Relaxed surfaces of PtNi (P63/mmc)

Miller indices refer to the conventional cell with roughly a = 2.7 Å, c = 8.6 Å. A slab's termination, or an adsorbate's site, needn't be the most stable one. Unless it was free, the lattice is the bulk crystal's, which may come from another functional.

A (10-10) slab (10 Ni and 10 Pt atoms, net moment 11.7 μB), relaxed in r2SCAN:
20
Lattice="2.6911 0 0 0 8.461 0 0 0 25.096" pbc="T T F"
Ni 0 6.346 7.543
Pt 1.346 0.025 7.85
Pt 1.346 4.206 7.85
Ni 0 2.115 8.648
Ni 1.346 6.346 9.6
Pt 0 0.046 10.204
Pt 0 4.185 10.204
Ni 1.346 2.115 11.028
Ni 0 6.346 11.81
Pt 1.346 0 12.548
Pt 1.346 4.231 12.548
Ni 0 2.115 13.286
Ni 1.346 6.346 14.068
Pt 0 4.276 14.892
Pt 0 8.415 14.892
Ni 1.346 2.115 15.496
Ni 0 6.346 16.448
Pt 1.346 4.255 17.246
Pt 1.346 8.436 17.246
Ni 0 2.115 17.553

A (0001) slab (4 Ni and 4 Pt atoms, net moment 4.5 μB), relaxed in r2SCAN with the first 4 atoms held:
8
Lattice="2.6911 0 0 -1.3456 2.3306 0 0 0 29.0268" pbc="T T F"
Pt 0 0 11.341
Ni 0 1.554 13.456
Pt 0 0 15.571
Ni 1.346 0.777 17.686
Pt 0 0 7.152
Ni 1.346 0.777 9.247
Pt 0 0 19.834
Ni 0 1.554 21.924

A (10-12) slab (12 Ni and 12 Pt atoms, net moment 14.4 μB), relaxed in r2SCAN:
24
Lattice="2.6911 0 0 0 9.66 0 0 0 25.107" pbc="T T F"
Ni 1.346 1.461 7.227
Pt 0 3.69 7.403
Pt 1.346 8.645 7.455
Ni 1.346 5.791 7.961
Ni 0 0.365 9.123
Pt 0 7.407 9.428
Pt 1.346 2.557 9.495
Ni 0 4.781 9.789
Ni 1.346 8.857 11.217
Pt 0 1.47 11.544
Pt 1.346 6.261 11.513
Ni 1.346 3.65 11.956
Ni 0 7.798 13.151
Pt 1.346 0.318 13.563
Pt 0 5.187 13.594
Ni 0 2.591 13.89
Ni 1.346 6.667 15.318
Pt 0 8.892 15.612
Pt 1.346 4.041 15.679
Ni 1.346 1.423 15.984
Ni 0 5.657 17.146
Pt 0 2.803 17.652
Pt 1.346 7.758 17.704
Ni 0 0.327 17.88

A (20-21) slab (36 Ni and 36 Pt atoms, net moment 43.3 μB), relaxed in r2SCAN:
72
Lattice="2.6911 0 0 0 34.1636 0 0 0 24.6095" pbc="T T F"
Pt 0 0.081 7.082
Pt 0 4.167 7.618
Ni 1.346 6.321 7.619
Ni 0 23.37 7.623
Pt 1.346 21.195 7.675
Ni 1.346 1.974 8.105
Pt 0 8.372 8.303
Ni 0 19.078 8.311
Pt 1.346 25.444 8.275
Ni 0 31.809 8.571
Ni 1.346 14.736 8.689
Pt 0 12.563 8.821
Pt 1.346 29.652 8.805
Pt 0 16.804 9.276
Ni 0 27.441 9.339
Ni 1.346 10.35 9.355
Pt 1.346 33.868 9.357
Ni 0 6.067 9.643
Ni 1.346 23.167 9.647
Pt 1.346 3.846 9.953
Pt 0 20.967 10.033
Ni 0 1.659 10.514
Ni 1.346 18.747 10.472
Pt 1.346 8.104 10.646
Pt 0 25.209 10.627
Ni 1.346 31.505 10.646
Ni 0 14.434 10.701
Pt 1.346 12.189 11.14
Pt 0 29.273 11.135
Ni 0 10.054 11.648
Ni 1.346 27.149 11.644
Pt 1.346 16.464 11.651
Pt 0 33.528 11.674
Ni 1.346 5.753 11.903
Ni 0 22.85 11.87
Pt 0 3.55 12.268
Pt 1.346 20.642 12.341
Ni 1.346 1.342 12.74
Ni 0 18.439 12.706
Pt 1.346 24.828 12.935
Pt 0 7.728 12.959
Ni 1.346 14.137 12.961
Ni 0 31.206 12.966
Pt 0 12.003 13.47
Pt 1.346 29.083 13.474
Ni 1.346 9.758 13.908
Pt 0 16.088 13.964
Ni 0 26.85 13.963
Pt 1.346 33.146 13.983
Ni 0 5.445 14.138
Ni 1.346 22.533 14.096
Pt 1.346 3.225 14.576
Pt 0 20.346 14.656
Ni 0 1.025 14.962
Ni 1.346 18.125 14.966
Pt 1.346 7.388 15.334
Ni 0 13.841 15.255
Pt 0 24.488 15.253
Ni 1.346 30.915 15.271
Pt 1.346 11.628 15.789
Pt 0 28.703 15.805
Ni 0 9.456 15.921
Ni 1.346 26.546 16.038
Ni 1.346 5.113 16.298
Pt 1.346 15.82 16.306
Pt 0 32.912 16.335
Ni 0 22.218 16.504
Pt 0 2.997 16.935
Ni 1.346 0.822 16.987
Ni 0 17.871 16.99
Pt 1.346 20.025 16.992
Pt 1.346 24.111 17.528
